Relaxed structures: Al0.625Ga0.375N/In0.1875Ga0.8125N on GaN(0001)

Each layer is strained to the substrate's lattice, and an alloy is one quasirandom cell.

A superlattice of the two layers (Al16Ga26In6N48), relaxed in r2SCAN:
96
Lattice="6.364 0 0 -3.182 5.5114 0 0 0 31.1" pbc="T T T"
N 0 3.686 0.648
N 1.593 0.902 0.667
N 4.771 0.902 0.666
N 3.182 3.674 0.808
Al 0 1.831 1.216
Al 3.182 1.815 1.26
Al -1.58 4.598 1.274
Al 1.58 4.598 1.274
N 0 1.795 3.116
N 3.182 1.784 3.145
N -1.581 4.639 3.146
N 1.581 4.639 3.146
Al 1.589 0.925 3.745
Al 4.775 0.925 3.745
Ga 0 3.666 3.748
Ga 3.182 3.671 3.729
N 1.588 0.963 5.64
N 4.776 0.963 5.64
N 0 3.636 5.68
N 3.182 3.639 5.67
Al 3.182 1.835 6.242
Al 0 1.833 6.251
Ga -1.593 4.602 6.268
Ga 1.592 4.602 6.268
N 0 1.876 8.134
N 3.182 1.877 8.128
N -1.592 4.557 8.216
N 1.591 4.557 8.216
Ga 1.592 0.93 8.777
Ga 4.771 0.93 8.777
Al 0 3.667 8.773
Al 3.182 3.667 8.773
N 1.592 0.925 10.722
N 4.771 0.925 10.722
N 0 3.666 10.66
N 3.182 3.664 10.66
Al -1.592 4.582 11.233
Al 1.592 4.582 11.233
Al 0 1.845 11.27
Al 3.182 1.846 11.278
N -1.593 4.618 13.106
N 1.593 4.618 13.106
N 0 1.807 13.151
N 3.182 1.809 13.163
Al 1.587 0.903 13.711
Al 4.777 0.903 13.711
Ga 0 3.686 13.751
Ga 3.182 3.692 13.771
N 1.58 0.811 15.563
N 4.784 0.811 15.563
N 0 3.764 15.695
N 3.182 3.778 15.73
In 0 1.818 16.446
In 3.182 1.804 16.408
Ga -1.576 4.616 16.365
Ga 1.575 4.616 16.365
N -1.495 4.665 18.337
N 1.496 4.665 18.337
N 3.182 1.732 18.526
N 0 1.835 18.59
Ga 0 3.712 19.092
In 3.182 3.713 19.123
Ga 1.6 0.899 19.162
Ga 4.764 0.899 19.162
N 1.594 0.904 21.123
N 4.771 0.904 21.123
N 0 3.688 21.072
N 3.182 3.676 21.243
Ga 0 1.846 21.732
Ga 3.182 1.824 21.785
Ga -1.575 4.588 21.787
Ga 1.576 4.588 21.787
N 0 1.849 23.699
N 3.183 1.839 23.743
N -1.583 4.583 23.725
N 1.584 4.583 23.725
Ga 1.583 0.907 24.333
Ga 4.782 0.907 24.333
Ga 0.001 3.679 24.374
Ga 3.183 3.689 24.37
N 1.576 0.816 26.244
N 4.789 0.816 26.244
N 0 3.764 26.32
N 3.182 3.779 26.341
Ga -1.577 4.607 27
Ga 1.578 4.607 27
In 0 1.832 27.11
In 3.182 1.818 27.058
N -1.495 4.657 28.979
N 1.495 4.657 28.979
N 3.182 1.735 29.175
N 0 1.838 29.247
Ga 1.601 0.895 29.804
Ga 4.763 0.895 29.804
Ga 0 3.712 29.756
In 3.182 3.715 29.779

A superlattice of the two layers (Al14Ga30In4N48), relaxed in r2SCAN:
96
Lattice="6.364 0 0 -3.182 5.5114 0 0 0 31.1" pbc="T T T"
N 0 1.791 0.616
N 3.182 1.781 0.648
N -1.581 4.636 0.643
N 1.582 4.636 0.643
Al 1.589 0.923 1.242
Al 4.775 0.923 1.242
Ga 0 3.662 1.239
Ga 3.182 3.667 1.22
N 1.588 0.959 3.144
N 4.776 0.959 3.144
N 0 3.632 3.179
N 3.182 3.634 3.167
Al 3.182 1.832 3.749
Al 0 1.831 3.76
Ga -1.593 4.595 3.773
Ga 1.593 4.595 3.773
N 0 1.875 5.649
N 3.182 1.876 5.641
N -1.591 4.553 5.728
N 1.591 4.553 5.728
Ga 1.593 0.926 6.291
Ga 4.771 0.926 6.291
Al 0 3.667 6.296
Al 3.182 3.666 6.296
N 1.592 0.922 8.239
N 4.772 0.922 8.239
N 0 3.667 8.194
N 3.182 3.665 8.194
Al 0 1.837 8.792
Al 3.182 1.838 8.799
Al -1.592 4.588 8.776
Al 1.592 4.588 8.776
N 0 1.794 10.673
N 3.182 1.797 10.685
N -1.593 4.632 10.663
N 1.593 4.632 10.663
Al 1.587 0.923 11.277
Al 4.777 0.923 11.277
Ga 0 3.667 11.278
Ga 3.182 3.672 11.298
N 1.583 0.964 13.174
N 4.781 0.964 13.174
N 0 3.628 13.217
N 3.182 3.636 13.25
Al 0 1.828 13.815
Al 3.182 1.809 13.791
Ga -1.576 4.613 13.809
Ga 1.575 4.613 13.809
N 3.182 1.72 15.669
N 0 1.832 15.733
N -1.499 4.651 15.739
N 1.498 4.651 15.739
Ga 1.599 0.924 16.414
Ga 4.765 0.924 16.414
Ga 0 3.673 16.412
In 3.182 3.657 16.443
N 1.595 0.925 18.394
N 4.769 0.925 18.394
N 0 3.676 18.384
N 3.182 3.673 18.557
Ga 0 1.844 19.041
Ga 3.182 1.826 19.095
Ga -1.574 4.601 19.073
Ga 1.574 4.601 19.073
N 0 1.849 21.009
N -1.582 4.592 21.021
N 1.582 4.592 21.021
N 3.182 1.841 21.052
Ga 1.584 0.911 21.65
Ga 4.78 0.911 21.65
Ga 0 3.685 21.677
Ga 3.182 3.696 21.671
N 1.577 0.823 23.567
N 4.787 0.823 23.567
N 0 3.767 23.633
N 3.182 3.784 23.65
Ga -1.578 4.61 24.323
Ga 1.578 4.61 24.323
In 0 1.839 24.44
In 3.182 1.828 24.39
N -1.498 4.655 26.314
N 1.498 4.655 26.314
N 3.182 1.738 26.513
N 0 1.838 26.582
Ga 1.601 0.895 27.141
Ga 4.764 0.895 27.141
Ga 0 3.711 27.09
In 3.182 3.715 27.137
N 1.593 0.9 29.106
N 4.771 0.9 29.106
N 0 3.683 29.084
N 3.182 3.67 29.265
Ga 0 1.831 29.735
Ga 3.182 1.806 29.785
Ga -1.574 4.596 29.797
Ga 1.574 4.596 29.797
